Relaxed surfaces of Cu2MgSiS4 (Pmn21)

Miller indices refer to the conventional cell with roughly a = 7.6 Å, b = 6.4 Å, c = 6.2 Å. A slab's termination, or an adsorbate's site, needn't be the most stable one. Unless it was free, the lattice is the bulk crystal's, which may come from another functional.

A (010) slab (8 Cu, 4 Mg, 16 S and 4 Si atoms), relaxed in r2SCAN+U:
32
Lattice="6.1866 0 0 0 7.5601 0 0 0 25.0888" pbc="T T F"
S 0.77 1.73 7.083
S 0.77 5.831 7.083
Cu 2.895 1.867 7.742
Cu 2.895 5.693 7.742
S 4.111 0 8.016
Si 0.095 0 8.119
Mg 0.158 3.78 8.291
S 3.848 3.78 8.46
S 0.711 0 10.188
Mg 3.186 0 10.31
Si 3.174 3.78 10.503
S 1.039 3.78 10.574
Cu 0.04 1.862 11.391
Cu 0.04 5.699 11.391
S 3.927 2.049 11.501
S 3.927 5.511 11.501
S 0.833 1.731 13.588
S 0.833 5.829 13.588
Cu 3.133 1.918 13.698
Cu 3.133 5.642 13.698
S 4.133 0 14.515
Si 0.08 0 14.586
Mg 0.093 3.78 14.779
S 3.804 3.78 14.901
S 0.755 0 16.629
Mg 3.251 0 16.798
Si 3.188 3.78 16.97
S 1.017 3.78 17.073
Cu 5.988 1.913 17.347
Cu 5.988 5.647 17.347
S 3.863 2.05 18.006
S 3.863 5.51 18.006

A (120) slab (16 Cu, 8 Mg, 32 S and 8 Si atoms), relaxed in r2SCAN+U:
64
Lattice="6.1866 0 0 0 16.4334 0 0 0 27.0598" pbc="T T F"
S 0.829 15.767 7.12
S 3.748 1.978 7.41
Cu 2.961 16.314 7.653
Mg 5.976 1.31 7.983
S 0.794 12.6 8.499
S 4.13 14.62 8.603
Si 0.119 14.586 8.739
Cu 2.926 12.806 9.137
Si 3.189 2.75 9.327
S 1.024 2.782 9.399
S 3.843 4.721 9.533
Cu 5.982 4.547 10.046
S 0.801 8.926 10.056
Mg 0.163 11.248 10.44
Cu 2.928 9.272 10.636
S 3.859 11.331 10.568
S 0.703 15.507 10.608
Mg 3.188 15.537 10.719
Cu 0.031 1.318 10.918
S 3.91 1.458 10.921
S 0.882 5.822 11.527
Cu 3.188 5.553 11.569
S 4.142 7.682 11.637
Si 0.098 7.811 11.719
Si 3.184 12.15 12.441
S 1.051 12.194 12.508
Cu 0.054 14.277 12.461
S 3.939 14.137 12.632
S 0.839 1.998 13.013
Cu 3.148 2.18 13.01
Mg 0.109 4.375 13.353
S 3.829 4.353 13.448
S 0.736 8.602 13.612
Mg 3.202 8.58 13.707
Cu 0.055 10.776 14.05
S 3.932 10.957 14.047
S 0.845 15.252 14.428
Si 0.091 0.806 14.619
S 4.144 0.762 14.552
Cu 3.147 15.111 14.599
Si 3.192 5.144 15.341
S 1.049 5.274 15.422
S 3.975 7.134 15.533
Cu 0.095 7.403 15.49
S 0.816 11.497 16.139
Cu 3.125 11.637 16.141
Mg 0.094 13.851 16.341
Cu 6.021 3.684 16.423
S 0.766 1.624 16.492
S 3.797 13.882 16.452
Mg 3.256 1.708 16.619
S 3.894 4.03 17.004
Cu 2.889 8.408 17.013
S 0.75 8.235 17.527
Si 0.095 10.205 17.733
S 4.117 10.173 17.661
Cu 6.019 0.15 17.923
Si 3.213 14.802 18.32
S 1.037 14.769 18.457
S 3.888 0.355 18.56
Mg 2.883 11.646 19.077
Cu 6.055 13.074 19.407
S 0.655 10.978 19.65
S 3.923 13.622 19.939

A (110) slab (12 Cu, 6 Mg, 24 S and 6 Si atoms), relaxed in r2SCAN+U:
48
Lattice="6.1866 0 0 0 9.9293 0 0 0 28.1012" pbc="T T F"
S 3.737 0.306 7.109
S 0.845 7.64 7.623
Mg 5.969 9.772 7.825
Cu 2.982 8.301 7.991
S 3.833 3.559 8.311
Si 3.181 1.614 8.71
S 1.018 1.654 8.762
Cu 5.961 3.51 8.887
S 4.142 7.003 9.43
Si 0.105 7.061 9.526
Cu 3.186 4.954 10.01
S 0.875 5.128 9.971
S 3.902 0.875 10.62
Cu 0.022 0.75 10.664
S 0.714 8.459 11.044
Mg 3.191 8.486 11.144
Mg 0.094 4.319 12.157
S 3.823 4.381 12.176
Cu 3.138 2.171 12.406
S 0.837 1.986 12.484
Cu 0.047 7.785 13.158
S 3.936 7.68 13.355
Si 3.181 5.714 13.717
S 1.047 5.807 13.822
S 4.14 1.244 14.279
Si 0.088 1.337 14.384
S 0.843 9.3 14.746
Cu 3.141 9.196 14.944
S 3.93 5.065 15.617
Cu 0.045 4.88 15.696
S 0.73 2.67 15.926
Mg 3.187 2.732 15.944
Mg 0.097 8.494 16.957
S 3.807 8.521 17.057
Cu 3.115 6.301 17.438
S 0.809 6.176 17.481
S 3.968 1.924 18.131
Cu 0.092 2.098 18.091
Si 3.198 9.92 18.576
S 1.049 0.048 18.671
Cu 2.868 3.541 19.214
S 4.111 5.397 19.339
Si 0.088 5.437 19.391
S 0.74 3.492 19.79
Cu 6.076 8.68 20.111
Mg 2.876 7.208 20.276
S 3.938 9.34 20.479
S 0.644 6.745 20.992
